Relaxed structures from a DFT study of the aqueous equilibrium [ScF(H2O)5]²⁺ + F⁻ ⇌ [ScF2(H2O)4]⁺ + H2O

They can include metastable forms and fragments. Learned potentials proposed many of the starting structures.

A dissolved species (2 F, 8 H, 4 O and 1 Sc atoms, charge +1, singlet), relaxed in B3LYP-D4 in a continuum of water:
15
pbc="F F F"
Sc 0.427 -0.608 0.321
F -0.096 -2.433 0.564
F 2.216 -0.638 0.998
O 1.184 -0.839 -1.717
O -0.375 0.065 2.244
O -1.594 -0.361 -0.559
O 0.506 1.585 -0.129
H 2.064 -0.512 -1.968
H 0.607 -0.698 -2.486
H -1.314 0.3 2.326
H 0.115 0.692 2.802
H -1.966 0.444 -0.952
H -2.236 -1.074 -0.701
H -0.113 2.194 0.306
H 0.575 1.884 -1.05

A dissolved species (2 F, 10 H, 5 O and 1 Sc atoms, charge +1, singlet), relaxed in B3LYP-D4 in a continuum of water:
18
pbc="F F F"
Sc 0.47 -0.37 0.349
F 2.146 -1.271 -0.082
F 0.52 -0.814 2.217
O -0.104 -2.279 -0.73
O -1.817 -0.711 0.464
O 2.022 1.258 0.389
O -0.497 1.626 1.07
O 0.024 0.547 -1.649
H 0.652 -2.654 -1.208
H -2.13 -1.615 0.632
H 2.822 1.123 -0.143
H 0.175 1.498 -1.772
H -0.885 1.615 1.96
H 1.776 2.192 0.304
H -0.826 0.354 -2.076
H -2.301 -0.151 1.091
H -1.172 2.024 0.497
H -0.875 -2.371 -1.312

A dissolved species (2 F, 12 H, 6 O and 1 Sc atoms, charge +1, singlet), relaxed in B3LYP-D4 in a continuum of water:
21
pbc="F F F"
Sc -0.054 -0.042 0.103
F 0.093 1.393 1.448
F -0.715 -1.862 -0.271
O 0.57 -0.568 -2.131
O 1.061 1.78 -0.941
O 2.123 -0.612 0.182
O -2.152 -0.106 1.19
O 0.39 -1.205 2.111
O -1.6 1.005 -1.161
H 0.058 -1.362 -2.352
H 0.385 0.069 -2.839
H 1.87 1.616 -1.45
H 1.323 2.365 -0.212
H 2.31 -1.345 0.79
H 2.517 -0.851 -0.672
H -2.454 -1.018 1.329
H -2.118 0.294 2.074
H 0.231 -0.649 2.89
H -0.185 -1.979 2.222
H -1.272 1.78 -1.645
H -2.382 1.297 -0.665

A dissolved species with 12 outer waters (2 F, 32 H, 16 O and 1 Sc atoms, charge +1, singlet), relaxed in B3LYP-D4 in a continuum of water:
51
pbc="F F F"
Sc -0.465 -1.096 0.542
F -1.281 -2.868 0.72
F 1.292 -1.492 1.355
O 0.292 -1.643 -1.39
O -1.275 -0.404 2.411
O -2.377 -0.454 -0.424
O 0.101 0.964 0.142
H 1.089 -1.208 -1.799
H -0.364 -1.823 -2.119
H -2.041 0.223 2.309
H -0.72 -0.075 3.17
H -2.248 0.06 -1.267
H -2.924 -1.234 -0.679
H -0.334 1.728 0.605
H 0.299 1.266 -0.78
O 2.42 -0.962 3.748
H 2.073 -1.197 2.858
H 3.235 -0.465 3.577
O -3.244 1.283 1.667
H -3.175 0.778 0.831
H -2.604 2.022 1.553
O 3.491 -0.324 0.185
H 3.533 0.583 0.523
H 2.72 -0.726 0.639
O -1.617 -2.037 -3.244
H -2.279 -2.439 -2.642
H -1.848 -1.084 -3.262
O -1.097 3.009 1.422
H -1.088 3.87 0.978
H -0.632 3.139 2.293
O 0.63 1.616 -2.437
H 1.376 0.97 -2.546
H 0.978 2.489 -2.671
O 4.092 -1.464 -4.231
H 3.62 -2.057 -4.837
H 4.505 -0.804 -4.81
O -3.23 -2.968 -1.115
H -2.593 -3.203 -0.403
H -4.041 -3.468 -0.939
O 2.436 -0.354 -2.334
H 3.034 -0.745 -3.014
H 2.939 -0.308 -1.483
O 0.263 0.497 4.42
H 1.114 0.003 4.272
H -0.038 0.253 5.309
O 0.137 3.17 3.815
H 1.033 3.535 3.766
H 0.255 2.224 4.075
O -1.919 0.716 -2.803
H -2.507 1.387 -3.18
H -1.016 1.116 -2.775

A dissolved species with 12 outer waters (2 F, 36 H, 18 O and 1 Sc atoms, charge +1, singlet), relaxed in B3LYP-D4 in a continuum of water:
57
pbc="F F F"
Sc 1.03 -0.406 0.367
F 1.477 0.708 1.962
F -0.029 -2.044 -0.19
O 1.564 -0.846 -1.879
O 2.412 1.282 -0.392
O 3.105 -1.268 0.409
O -1.115 -0.283 1.568
O 1.237 -1.98 2.197
O -0.339 1.025 -0.639
H 0.852 -1.307 -2.369
H 1.85 -0.104 -2.458
H 2.433 1.492 -1.349
H 2.286 2.149 0.067
H 3.162 -2.25 0.518
H 3.617 -1.047 -0.383
H -1.293 -1.098 2.087
H -1.1 0.444 2.227
H 1.693 -1.524 2.921
H 0.371 -2.275 2.573
H -0.183 1.368 -1.551
H -1.297 0.785 -0.626
O -3.459 3.069 0.283
H -2.534 3.287 0.548
H -3.997 3.25 1.069
O -1.285 -2.696 2.89
H -1.618 -3.026 3.737
H -1.424 -3.406 2.214
O -0.474 1.892 3.199
H -0.434 2.01 4.16
H 0.397 1.514 2.917
O 2.811 -3.899 1.011
H 2.179 -3.444 1.613
H 3.481 -4.292 1.592
O -0.747 -2.179 -2.728
H -0.791 -3.069 -3.108
H -0.656 -2.298 -1.754
O -0.743 3.354 0.882
H -0.729 2.994 1.798
H -0.572 2.559 0.328
O -1.228 -4.255 0.694
H -0.779 -3.47 0.297
H -2.051 -4.356 0.193
O -0.495 1.868 -3.25
H -1.237 1.207 -3.312
H -0.907 2.743 -3.318
O -3.017 0.425 -0.35
H -3.276 1.342 -0.089
H -2.603 0.035 0.45
O 2.025 3.732 0.791
H 1.041 3.768 0.821
H 2.288 4.457 0.204
O -2.435 -0.023 -3.109
H -2.731 0.12 -2.186
H -1.893 -0.843 -3.054
O 2.186 1.485 -3.155
H 1.253 1.706 -3.384
H 2.72 1.618 -3.952
